Relaxed structures from a DFT study of these cases:
- MoO2Cl2 adsorbed on a full inhibitor layer of 1,3-diisopropylimidazol-2-ylidene (bound by IiPr → IiPr*; 0.9 per nm²) on amorphous Al2O3 with 7.2 OH per nm²
- the reaction O-H* + MoO2Cl2 → O-MoO2Cl* + HCl at a full inhibitor layer of 1,3-diisopropylimidazol-2-ylidene (bound by IiPr → IiPr*; 0.9 per nm²) on amorphous Al2O3 with 7.2 OH per nm²

They can include metastable forms and reference structures, such as a clean host or a free molecule. Learned potentials proposed many of the starting structures, and made any amorphous part.

A slab (Al36C9Cl2H30MoN2O63), relaxed in r2SCAN+rVV10 with the first 52 atoms held:
143
Lattice="10.3634 0 0 -0.0736 10.699 0 0 0 27.5" pbc="T T F"
H 0.559 4.656 6
H 9.607 0.713 6.199
H 5.632 10.403 6.731
O 0.467 5.129 6.829
O 9.748 10.666 6.761
H 9.216 6.821 7.071
O 5.081 10.394 7.52
H 5.85 3.325 7.611
H 1.074 0.032 7.696
O 8.667 6.339 7.703
O 9.895 2.857 7.856
O 7.309 9.059 7.923
O 7.394 1.112 8.008
O 5.21 2.731 8.013
O 2.407 3.369 8.13
Al 9.449 4.684 8.081
Al 1.776 5.05 8.104
O 2.843 6.349 8.106
Al 8.641 10.293 8.097
O 1.708 0.529 8.281
Al 1.059 2.227 8.485
Al 5.694 1.061 8.626
O 7.882 4.029 8.639
O 9.609 8.793 8.656
Al 8.473 2.212 8.85
Al 5.698 9.097 8.78
Al 8.071 7.672 8.858
O 3.776 9.044 9.201
Al 3.864 3.176 9.336
O 0.419 4.942 9.326
O 9.387 0.712 9.424
Al 3.141 7.388 9.432
O 4.031 1.361 9.509
O 6.329 7.542 9.528
Al 2.936 10.63 9.5
O 5.972 10.427 9.972
Al 6.879 4.149 10.114
O 0.801 2.328 10.245
O 5.134 4.168 10.174
Al 10.305 8.272 10.16
O 1.593 7.613 10.329
O 9.011 7.104 10.36
O 7.605 2.534 10.503
O 2.728 4.054 10.619
Al 0.226 0.58 10.739
O 4.096 6.629 10.674
Al 0.954 4.024 10.781
O 1.936 10.629 10.955
O 7.274 5.504 11.122
Al 5.875 6.843 11.183
O 9.971 9.604 11.252
Al 4.009 4.947 11.604
Al 5.901 10.109 11.645
Al 8.89 5.933 11.705
O 10.045 4.534 11.941
Al 8.026 1.829 12.092
Al 1.991 7.265 12.07
O 9.743 1.316 12.215
O 6.376 8.44 12.225
O 4.391 10.532 12.5
O 6.866 0.583 12.582
O 2.486 5.656 12.571
O 5.239 5.976 12.623
O 0.293 7.441 12.659
Al 2.554 10.411 12.67
O 4.546 3.559 12.759
Al 10.1 9.125 12.899
O 2.75 8.543 13.031
O 7.694 3.132 13.221
O 2.315 1.433 13.337
O 8.622 5.972 13.482
O 0.892 10.229 13.531
Al 0.398 1.208 13.712
Al 3.506 2.602 13.827
Al 6.043 3.345 13.79
Al 9.543 4.392 13.82
Al 7.071 8.436 13.925
Al 5.389 0.24 14.008
O 8.82 8.634 13.965
O 0.242 2.926 14.332
Al 2.243 5.355 14.308
Al 5.165 6.129 14.322
Al 9.912 7.01 14.418
O 5.08 1.901 14.497
O 0.527 5.504 14.538
H 1.148 3.272 14.657
O 2.643 3.755 14.788
O 6.622 9.976 14.782
O 9.424 0.895 14.947
O 6.012 4.686 14.946
O 3.5 6.586 14.876
O 6.443 7.15 14.948
Al 2.832 8.316 14.855
O 3.909 9.89 14.934
O 1.016 8.052 15.168
O 8.653 4.145 15.432
Al 7.526 5.567 15.671
Al 8.037 10.644 15.652
Al 9.194 2.503 15.863
O 8.891 6.813 15.945
H 4.063 10.081 15.874
H 0.741 8.52 15.972
O 7.612 1.563 16.349
H 8.621 7.68 16.323
H 4.699 5.094 16.71
O 3.042 8.372 16.814
O 8.453 9.423 16.813
H 6.966 1.77 17.026
H 4.503 2.684 16.999
H 3.904 7.993 17.028
O 10.23 2.562 17.24
H 2.935 3.432 17.289
H 9.259 9.568 17.318
O 0.937 9.719 17.426
H 0.241 1.764 17.614
H 9.76 5.436 17.581
C 3.952 3.345 17.671
C 4.598 4.717 17.722
C 7.099 5.157 17.69
Cl 4.613 10.423 18.043
H 2.862 5.942 18.066
N 5.973 4.631 18.248
Mo 2.376 9.602 18.344
H 8.653 7.544 18.472
N 8.054 4.973 18.647
C 9.433 5.517 18.616
C 3.805 5.708 18.562
H 3.905 2.885 18.659
H 4.364 6.636 18.709
H 0.001 7.433 18.922
C 9.382 6.977 19.048
H 10.336 3.657 19.252
H 1.018 5.073 19.335
C 6.222 4.134 19.504
C 0.003 4.715 19.506
O 2.234 8.384 19.491
Cl 2.093 0.782 19.635
H 3.577 5.304 19.551
C 7.534 4.351 19.753
H 5.46 3.677 20.109
H 9.115 7.047 20.107
H 8.129 4.106 20.613
H 10.15 4.868 20.566

A slab (Al36C9Cl2H30MoN2O63), relaxed in r2SCAN+rVV10 with the first 52 atoms held:
143
Lattice="10.3634 0 0 -0.0736 10.699 0 0 0 27.5" pbc="T T F"
H 0.559 4.656 6
H 9.607 0.713 6.199
H 5.632 10.403 6.731
O 0.467 5.129 6.829
O 9.748 10.666 6.761
H 9.216 6.821 7.071
O 5.081 10.394 7.52
H 5.85 3.325 7.611
H 1.074 0.032 7.696
O 8.667 6.339 7.703
O 9.895 2.857 7.856
O 7.309 9.059 7.923
O 7.394 1.112 8.008
O 5.21 2.731 8.013
O 2.407 3.369 8.13
Al 9.449 4.684 8.081
Al 1.776 5.05 8.104
O 2.843 6.349 8.106
Al 8.641 10.293 8.097
O 1.708 0.529 8.281
Al 1.059 2.227 8.485
Al 5.694 1.061 8.626
O 7.882 4.029 8.639
O 9.609 8.793 8.656
Al 8.473 2.212 8.85
Al 5.698 9.097 8.78
Al 8.071 7.672 8.858
O 3.776 9.044 9.201
Al 3.864 3.176 9.336
O 0.419 4.942 9.326
O 9.387 0.712 9.424
Al 3.141 7.388 9.432
O 4.031 1.361 9.509
O 6.329 7.542 9.528
Al 2.936 10.63 9.5
O 5.972 10.427 9.972
Al 6.879 4.149 10.114
O 0.801 2.328 10.245
O 5.134 4.168 10.174
Al 10.305 8.272 10.16
O 1.593 7.613 10.329
O 9.011 7.104 10.36
O 7.605 2.534 10.503
O 2.728 4.054 10.619
Al 0.226 0.58 10.739
O 4.096 6.629 10.674
Al 0.954 4.024 10.781
O 1.936 10.629 10.955
O 7.274 5.504 11.122
Al 5.875 6.843 11.183
O 9.971 9.604 11.252
Al 4.009 4.947 11.604
Al 5.916 10.107 11.64
Al 8.889 5.932 11.704
O 10.042 4.534 11.943
Al 8.031 1.832 12.09
Al 1.987 7.261 12.069
O 9.746 1.318 12.216
O 6.383 8.436 12.219
O 4.403 10.53 12.472
O 6.879 0.581 12.584
O 2.48 5.652 12.574
O 5.237 5.976 12.62
O 0.291 7.446 12.672
Al 2.568 10.408 12.688
O 4.539 3.562 12.753
Al 10.099 9.131 12.902
O 2.752 8.531 13.026
O 7.699 3.137 13.22
O 2.308 1.448 13.331
O 8.615 5.977 13.481
O 0.896 10.229 13.535
Al 0.405 1.211 13.71
Al 3.499 2.615 13.829
Al 6.039 3.349 13.775
Al 9.522 4.39 13.823
Al 7.065 8.431 13.919
Al 5.377 0.246 13.991
O 8.814 8.647 13.972
O 0.229 2.927 14.346
Al 2.232 5.361 14.312
Al 5.154 6.132 14.317
Al 9.904 7.008 14.423
O 5.078 1.905 14.481
O 0.514 5.497 14.543
H 1.127 3.278 14.677
O 2.649 3.767 14.807
O 6.592 9.966 14.779
O 9.424 0.891 14.941
O 6 4.685 14.934
O 3.493 6.599 14.873
O 6.435 7.15 14.94
Al 2.826 8.332 14.854
O 3.791 9.986 14.853
O 1.015 8.043 15.187
O 8.629 4.143 15.445
Al 8.033 10.629 15.624
Al 7.499 5.559 15.673
H 3.661 10.429 15.711
Al 9.187 2.499 15.861
O 8.879 6.805 15.953
H 0.772 8.386 16.06
O 7.612 1.543 16.34
H 8.601 7.672 16.325
H 4.451 5.213 16.616
O 3.066 8.438 16.798
O 8.455 9.431 16.809
H 5.394 2.994 16.852
H 6.976 1.738 17.028
H 3.651 2.885 17.058
H 3.868 7.981 17.078
O 10.211 2.591 17.247
O 3.319 0.425 17.277
H 9.283 9.597 17.273
C 4.566 3.274 17.501
C 4.467 4.784 17.611
O 0.912 9.656 17.57
H 0.191 1.802 17.666
H 2.351 4.887 17.7
H 9.514 5.333 17.675
C 6.922 5.418 17.691
Mo 2.489 9.902 18.176
C 3.191 5.182 18.332
N 5.689 5.303 18.272
H 9.325 7.74 18.431
H 4.691 2.83 18.493
H 3.131 6.253 18.521
N 7.769 5.581 18.744
C 9.25 5.59 18.699
H 0.499 6.99 18.889
C 9.782 6.971 19.048
H 3.081 4.65 19.28
H 9.348 3.552 19.427
H 0.501 4.427 19.48
Cl 3.909 8.59 19.519
C 9.791 4.523 19.64
C 5.776 5.421 19.638
C 7.083 5.604 19.934
Cl 1.993 0.377 20.07
H 9.593 7.21 20.098
H 4.915 5.374 20.278
H 9.626 4.79 20.686
H 7.571 5.744 20.881

A slab (Al36C9H30N2O61), relaxed in r2SCAN+rVV10 with the first 52 atoms held:
138
Lattice="10.3634 0 0 -0.0736 10.699 0 0 0 27.5" pbc="T T F"
H 0.559 4.656 6
H 9.607 0.713 6.199
H 5.632 10.403 6.731
O 0.467 5.129 6.829
O 9.748 10.666 6.761
H 9.216 6.821 7.071
O 5.081 10.394 7.52
H 5.85 3.325 7.611
H 1.074 0.032 7.696
O 8.667 6.339 7.703
O 9.895 2.857 7.856
O 7.309 9.059 7.923
O 7.394 1.112 8.008
O 5.21 2.731 8.013
O 2.407 3.369 8.13
Al 9.449 4.684 8.081
Al 1.776 5.05 8.104
O 2.843 6.349 8.106
Al 8.641 10.293 8.097
O 1.708 0.529 8.281
Al 1.059 2.227 8.485
Al 5.694 1.061 8.626
O 7.882 4.029 8.639
O 9.609 8.793 8.656
Al 8.473 2.212 8.85
Al 5.698 9.097 8.78
Al 8.071 7.672 8.858
O 3.776 9.044 9.201
Al 3.864 3.176 9.336
O 0.419 4.942 9.326
O 9.387 0.712 9.424
Al 3.141 7.388 9.432
O 4.031 1.361 9.509
O 6.329 7.542 9.528
Al 2.936 10.63 9.5
O 5.972 10.427 9.972
Al 6.879 4.149 10.114
O 0.801 2.328 10.245
O 5.134 4.168 10.174
Al 10.305 8.272 10.16
O 1.593 7.613 10.329
O 9.011 7.104 10.36
O 7.605 2.534 10.503
O 2.728 4.054 10.619
Al 0.226 0.58 10.739
O 4.096 6.629 10.674
Al 0.954 4.024 10.781
O 1.936 10.629 10.955
O 7.274 5.504 11.122
Al 5.875 6.843 11.183
O 9.971 9.604 11.252
Al 4.009 4.947 11.604
Al 5.91 10.121 11.648
Al 8.889 5.935 11.701
O 10.035 4.53 11.935
Al 8.035 1.829 12.086
Al 1.986 7.265 12.076
O 9.75 1.318 12.216
O 6.368 8.438 12.216
O 4.398 10.535 12.495
O 6.888 0.586 12.581
O 2.476 5.649 12.566
O 5.24 5.97 12.623
O 0.275 7.436 12.654
Al 2.563 10.391 12.682
O 4.546 3.555 12.758
Al 10.091 9.125 12.9
O 2.749 8.528 13.047
O 7.711 3.138 13.223
O 2.312 1.434 13.332
O 8.604 5.966 13.482
O 0.896 10.217 13.524
Al 0.418 1.197 13.7
Al 3.503 2.602 13.825
Al 6.046 3.345 13.778
Al 9.519 4.375 13.803
Al 7.055 8.428 13.907
Al 5.344 0.229 14.036
O 8.8 8.65 13.966
O 0.225 2.912 14.335
Al 2.23 5.353 14.302
Al 5.148 6.123 14.322
Al 9.911 6.993 14.401
O 5.087 1.912 14.508
O 0.507 5.47 14.524
H 1.133 3.272 14.651
O 2.625 3.744 14.791
O 6.601 9.961 14.773
O 6.006 4.678 14.947
O 3.492 6.557 14.879
O 6.448 7.135 14.933
Al 2.818 8.317 14.903
O 3.861 9.989 14.89
O 9.463 0.865 14.955
O 0.974 8.002 15.135
O 8.645 4.144 15.438
Al 7.523 5.578 15.632
Al 8.042 10.625 15.594
Al 9.196 2.494 15.822
O 8.897 6.81 15.938
H 3.779 10.108 15.851
H 0.901 8.102 16.093
O 7.611 1.558 16.276
H 8.63 7.68 16.301
H 6.818 1.86 16.717
H 4.71 5.213 16.71
O 2.854 8.588 16.697
O 8.428 9.449 16.823
H 4.597 2.805 17.083
O 10.199 2.515 17.239
H 3.519 8.11 17.191
H 3 3.512 17.262
H 0.403 1.759 17.392
H 9.757 5.342 17.518
H 9.096 9.696 17.464
C 3.996 3.472 17.706
C 4.597 4.868 17.731
C 7.106 5.241 17.684
H 2.814 6.043 17.951
N 5.956 4.846 18.296
H 8.908 7.584 18.392
C 3.737 5.858 18.503
C 9.481 5.496 18.56
H 4.262 6.808 18.633
H 3.915 3.054 18.713
N 8.054 5.106 18.657
H 0.268 7.314 18.705
C 9.621 6.967 18.935
H 1.028 4.823 19.208
H 10.167 3.565 19.25
C -0.015 4.62 19.449
H 3.477 5.479 19.494
C 6.18 4.482 19.603
C 7.503 4.647 19.829
H 9.451 7.102 20.008
H 5.394 4.138 20.25
H 10.209 4.851 20.508
H 8.087 4.466 20.711

A slab (Al36C9H30N2O61), relaxed in r2SCAN+rVV10 with the first 52 atoms held:
138
Lattice="10.3634 0 0 -0.0736 10.699 0 0 0 27.5" pbc="T T F"
H 0.559 4.656 6
H 9.607 0.713 6.199
H 5.632 10.403 6.731
O 0.467 5.129 6.829
O 9.748 10.666 6.761
H 9.216 6.821 7.071
O 5.081 10.394 7.52
H 5.85 3.325 7.611
H 1.074 0.032 7.696
O 8.667 6.339 7.703
O 9.895 2.857 7.856
O 7.309 9.059 7.923
O 7.394 1.112 8.008
O 5.21 2.731 8.013
O 2.407 3.369 8.13
Al 9.449 4.684 8.081
Al 1.776 5.05 8.104
O 2.843 6.349 8.106
Al 8.641 10.293 8.097
O 1.708 0.529 8.281
Al 1.059 2.227 8.485
Al 5.694 1.061 8.626
O 7.882 4.029 8.639
O 9.609 8.793 8.656
Al 8.473 2.212 8.85
Al 5.698 9.097 8.78
Al 8.071 7.672 8.858
O 3.776 9.044 9.201
Al 3.864 3.176 9.336
O 0.419 4.942 9.326
O 9.387 0.712 9.424
Al 3.141 7.388 9.432
O 4.031 1.361 9.509
O 6.329 7.542 9.528
Al 2.936 10.63 9.5
O 5.972 10.427 9.972
Al 6.879 4.149 10.114
O 0.801 2.328 10.245
O 5.134 4.168 10.174
Al 10.305 8.272 10.16
O 1.593 7.613 10.329
O 9.011 7.104 10.36
O 7.605 2.534 10.503
O 2.728 4.054 10.619
Al 0.226 0.58 10.739
O 4.096 6.629 10.674
Al 0.954 4.024 10.781
O 1.936 10.629 10.955
O 7.274 5.504 11.122
Al 5.875 6.843 11.183
O 9.971 9.604 11.252
Al 4.009 4.947 11.604
Al 5.91 10.119 11.647
Al 8.889 5.934 11.701
O 10.034 4.529 11.937
Al 8.034 1.831 12.087
Al 1.986 7.266 12.076
O 9.748 1.318 12.215
O 6.374 8.439 12.214
O 4.398 10.533 12.49
O 6.884 0.587 12.583
O 2.471 5.647 12.562
O 5.242 5.969 12.62
O 0.277 7.439 12.66
Al 2.563 10.39 12.686
O 4.545 3.559 12.758
Al 10.09 9.127 12.901
O 2.748 8.527 13.049
O 7.712 3.139 13.225
O 2.308 1.436 13.328
O 8.605 5.969 13.482
O 0.894 10.217 13.529
Al 0.416 1.199 13.7
Al 3.501 2.603 13.82
Al 6.045 3.344 13.781
Al 9.511 4.376 13.807
Al 7.057 8.426 13.907
Al 5.349 0.232 14.029
O 8.802 8.651 13.972
O 0.22 2.913 14.34
Al 2.228 5.35 14.298
Al 5.149 6.12 14.318
Al 9.912 6.994 14.405
O 5.084 1.911 14.498
O 0.505 5.47 14.525
H 1.127 3.273 14.654
O 2.622 3.743 14.79
O 6.6 9.96 14.773
O 6.004 4.677 14.948
O 3.492 6.553 14.866
O 6.444 7.136 14.933
Al 2.822 8.312 14.906
O 3.85 9.999 14.88
O 9.455 0.869 14.95
O 0.981 7.998 15.153
O 8.637 4.145 15.446
Al 7.514 5.575 15.641
Al 8.043 10.622 15.596
Al 9.196 2.495 15.827
H 3.745 10.153 15.832
O 8.894 6.807 15.942
H 0.907 8.065 16.113
O 7.612 1.552 16.285
H 8.624 7.674 16.307
H 4.611 5.4 16.71
O 2.885 8.556 16.7
O 8.43 9.454 16.833
H 6.892 1.81 16.859
H 5.043 3.017 16.902
H 3.323 3.294 17.117
H 3.666 8.225 17.142
O 10.192 2.536 17.247
H 0.396 1.788 17.429
H 9.103 9.715 17.462
C 4.302 3.464 17.565
H 9.676 5.303 17.566
C 4.549 4.958 17.698
C 7.05 5.378 17.697
H 2.536 5.639 17.842
N 5.859 5.192 18.333
H 9.21 7.676 18.341
H 4.341 2.982 18.546
C 3.432 5.65 18.462
C 9.431 5.538 18.6
N 7.963 5.374 18.711
H 3.672 6.69 18.688
H 0.499 7.15 18.699
C 9.808 6.979 18.923
H 0.837 4.565 19.283
H 9.781 3.543 19.363
H 3.198 5.135 19.397
C 10.138 4.558 19.524
C 6.027 5.085 19.692
C 7.351 5.208 19.93
H 9.648 7.188 19.985
H 5.205 4.929 20.367
H 10.032 4.842 20.574
H 7.899 5.182 20.854

A slab (Al36C9Cl2H30MoN2O63), relaxed in r2SCAN+rVV10 with the first 52 atoms held:
143
Lattice="10.3634 0 0 -0.0736 10.699 0 0 0 27.5" pbc="T T F"
H 0.559 4.656 6
H 9.607 0.713 6.199
H 5.632 10.403 6.731
O 0.467 5.129 6.829
O 9.748 10.666 6.761
H 9.216 6.821 7.071
O 5.081 10.394 7.52
H 5.85 3.325 7.611
H 1.074 0.032 7.696
O 8.667 6.339 7.703
O 9.895 2.857 7.856
O 7.309 9.059 7.923
O 7.394 1.112 8.008
O 5.21 2.731 8.013
O 2.407 3.369 8.13
Al 9.449 4.684 8.081
Al 1.776 5.05 8.104
O 2.843 6.349 8.106
Al 8.641 10.293 8.097
O 1.708 0.529 8.281
Al 1.059 2.227 8.485
Al 5.694 1.061 8.626
O 7.882 4.029 8.639
O 9.609 8.793 8.656
Al 8.473 2.212 8.85
Al 5.698 9.097 8.78
Al 8.071 7.672 8.858
O 3.776 9.044 9.201
Al 3.864 3.176 9.336
O 0.419 4.942 9.326
O 9.387 0.712 9.424
Al 3.141 7.388 9.432
O 4.031 1.361 9.509
O 6.329 7.542 9.528
Al 2.936 10.63 9.5
O 5.972 10.427 9.972
Al 6.879 4.149 10.114
O 0.801 2.328 10.245
O 5.134 4.168 10.174
Al 10.305 8.272 10.16
O 1.593 7.613 10.329
O 9.011 7.104 10.36
O 7.605 2.534 10.503
O 2.728 4.054 10.619
Al 0.226 0.58 10.739
O 4.096 6.629 10.674
Al 0.954 4.024 10.781
O 1.936 10.629 10.955
O 7.274 5.504 11.122
Al 5.875 6.843 11.183
O 9.971 9.604 11.252
Al 4.009 4.947 11.604
Al 5.914 10.112 11.644
Al 8.892 5.927 11.693
O 10.036 4.525 11.933
Al 8.033 1.833 12.09
Al 1.993 7.269 12.072
O 9.75 1.319 12.214
O 6.383 8.437 12.212
O 4.399 10.525 12.486
O 6.88 0.585 12.583
O 2.482 5.658 12.573
O 5.235 5.983 12.631
O 0.288 7.447 12.652
Al 2.563 10.407 12.677
O 4.547 3.562 12.762
Al 10.098 9.132 12.902
O 2.749 8.54 13.04
O 7.706 3.138 13.224
O 2.317 1.44 13.333
O 8.615 5.972 13.462
O 0.899 10.226 13.534
Al 0.416 1.211 13.704
Al 3.504 2.612 13.838
Al 6.044 3.344 13.794
Al 9.514 4.377 13.809
Al 7.067 8.415 13.907
Al 5.367 0.233 14.008
O 8.814 8.648 13.974
O 0.231 2.92 14.341
Al 2.232 5.366 14.312
Al 5.155 6.129 14.337
Al 9.903 6.988 14.381
O 5.079 1.898 14.492
O 0.507 5.478 14.52
H 1.132 3.28 14.665
O 2.637 3.765 14.796
O 6.603 9.953 14.763
O 9.433 0.884 14.927
O 3.49 6.601 14.89
O 6.463 7.133 14.937
Al 2.827 8.33 14.873
O 3.863 9.942 14.908
O 6.002 4.679 14.957
O 0.993 7.997 15.138
O 8.642 4.145 15.438
Al 8.021 10.66 15.571
Al 7.511 5.555 15.689
Al 9.189 2.498 15.846
H 3.815 10.326 15.8
O 8.909 6.795 15.932
H 0.82 8.073 16.083
O 7.58 1.563 16.269
H 8.618 7.648 16.3
H 4.676 5.364 16.733
O 2.798 8.561 16.79
O 8.432 9.507 16.843
H 6.928 1.762 16.943
H 4.984 2.969 17.071
H 3.281 3.347 17.249
O 10.182 2.503 17.251
H 9.239 9.718 17.344
O 3.23 0.535 17.446
H 0.202 1.673 17.543
H 9.71 5.282 17.571
C 4.263 3.5 17.695
C 4.584 4.985 17.744
C 7.086 5.375 17.724
H 7.276 9.188 17.694
H 2.603 5.761 17.848
O 0.673 10.091 17.853
Mo 2.366 9.819 17.969
H 9.375 7.678 18.316
N 5.902 5.202 18.368
Cl 6.126 8.898 18.415
C 3.51 5.79 18.455
C 9.479 5.527 18.606
H 3.817 6.828 18.573
H 4.264 3.06 18.696
N 8.008 5.403 18.73
H 0.617 7.06 18.749
C 9.908 6.953 18.926
H 0.865 4.493 19.26
H 9.772 3.527 19.384
H 3.265 5.372 19.435
C 10.171 4.529 19.524
C 6.077 5.144 19.727
C 7.403 5.278 19.955
H 9.72 7.191 19.976
Cl 2.897 9.283 20.11
H 5.259 5.017 20.413
H 10.098 4.827 20.573
H 7.954 5.286 20.876

A slab (Al36C9ClH29MoN2O63), relaxed in r2SCAN+rVV10 with the first 52 atoms held:
141
Lattice="10.3634 0 0 -0.0736 10.699 0 0 0 27.5" pbc="T T F"
H 0.559 4.656 6
H 9.607 0.713 6.199
H 5.632 10.403 6.731
O 0.467 5.129 6.829
O 9.748 10.666 6.761
H 9.216 6.821 7.071
O 5.081 10.394 7.52
H 5.85 3.325 7.611
H 1.074 0.032 7.696
O 8.667 6.339 7.703
O 9.895 2.857 7.856
O 7.309 9.059 7.923
O 7.394 1.112 8.008
O 5.21 2.731 8.013
O 2.407 3.369 8.13
Al 9.449 4.684 8.081
Al 1.776 5.05 8.104
O 2.843 6.349 8.106
Al 8.641 10.293 8.097
O 1.708 0.529 8.281
Al 1.059 2.227 8.485
Al 5.694 1.061 8.626
O 7.882 4.029 8.639
O 9.609 8.793 8.656
Al 8.473 2.212 8.85
Al 5.698 9.097 8.78
Al 8.071 7.672 8.858
O 3.776 9.044 9.201
Al 3.864 3.176 9.336
O 0.419 4.942 9.326
O 9.387 0.712 9.424
Al 3.141 7.388 9.432
O 4.031 1.361 9.509
O 6.329 7.542 9.528
Al 2.936 10.63 9.5
O 5.972 10.427 9.972
Al 6.879 4.149 10.114
O 0.801 2.328 10.245
O 5.134 4.168 10.174
Al 10.305 8.272 10.16
O 1.593 7.613 10.329
O 9.011 7.104 10.36
O 7.605 2.534 10.503
O 2.728 4.054 10.619
Al 0.226 0.58 10.739
O 4.096 6.629 10.674
Al 0.954 4.024 10.781
O 1.936 10.629 10.955
O 7.274 5.504 11.122
Al 5.875 6.843 11.183
O 9.971 9.604 11.252
Al 4.009 4.947 11.604
Al 5.907 10.11 11.643
Al 8.891 5.931 11.7
O 10.041 4.53 11.938
Al 8.029 1.83 12.091
Al 1.99 7.264 12.07
O 9.747 1.322 12.21
O 6.376 8.438 12.216
O 4.398 10.527 12.495
O 6.873 0.583 12.584
O 2.484 5.655 12.575
O 5.233 5.98 12.627
O 0.285 7.436 12.649
Al 2.561 10.411 12.677
O 4.545 3.559 12.759
Al 10.103 9.124 12.9
O 2.745 8.541 13.038
O 7.7 3.135 13.223
O 2.316 1.441 13.336
O 8.612 5.963 13.477
O 0.895 10.231 13.529
Al 0.405 1.212 13.704
Al 3.506 2.61 13.836
Al 6.042 3.348 13.787
Al 9.529 4.381 13.816
Al 7.064 8.429 13.913
Al 5.387 0.24 14.006
O 8.811 8.636 13.956
O 0.239 2.925 14.337
Al 2.235 5.361 14.312
Al 5.15 6.137 14.329
Al 9.896 6.996 14.398
O 5.082 1.902 14.496
O 0.516 5.493 14.532
H 1.139 3.276 14.668
O 2.649 3.765 14.803
O 6.613 9.964 14.78
O 9.423 0.892 14.923
O 6.003 4.687 14.944
O 3.482 6.605 14.888
O 6.449 7.143 14.935
Al 2.818 8.331 14.867
O 3.864 9.94 14.916
O 0.974 8.044 15.136
O 8.645 4.141 15.441
Al 8.048 10.628 15.623
Al 7.516 5.566 15.66
H 3.836 10.312 15.812
Al 9.189 2.492 15.851
O 8.893 6.807 15.938
H 0.692 8.406 15.984
O 7.608 1.546 16.322
H 8.628 7.675 16.314
H 4.659 5.209 16.658
O 2.83 8.536 16.793
O 8.514 9.442 16.804
H 6.966 1.753 17.001
H 5.012 2.848 17.093
O 10.218 2.506 17.237
H 3.298 3.196 17.238
H 9.274 9.689 17.346
H 0.205 1.666 17.542
O 3.44 0.421 17.617
H 9.67 5.298 17.572
C 4.272 3.386 17.689
C 4.556 4.878 17.684
C 7.052 5.352 17.696
H 2.545 5.575 17.737
O 0.782 10.154 17.888
Mo 2.442 9.748 18.028
N 5.859 5.15 18.323
C 3.448 5.678 18.343
H 3.705 6.734 18.4
H 9.273 7.683 18.353
C 9.428 5.529 18.608
H 4.269 2.988 18.706
N 7.957 5.383 18.716
H 0.537 7.088 18.735
C 9.835 6.959 18.94
H 0.822 4.524 19.281
H 3.216 5.312 19.347
H 9.752 3.521 19.355
C 10.123 4.53 19.523
C 6.018 5.076 19.685
C 7.338 5.23 19.932
H 9.674 7.173 20.001
Cl 2.932 9.014 20.128
H 5.193 4.918 20.355
H 10.02 4.808 20.575
H 7.879 5.232 20.86
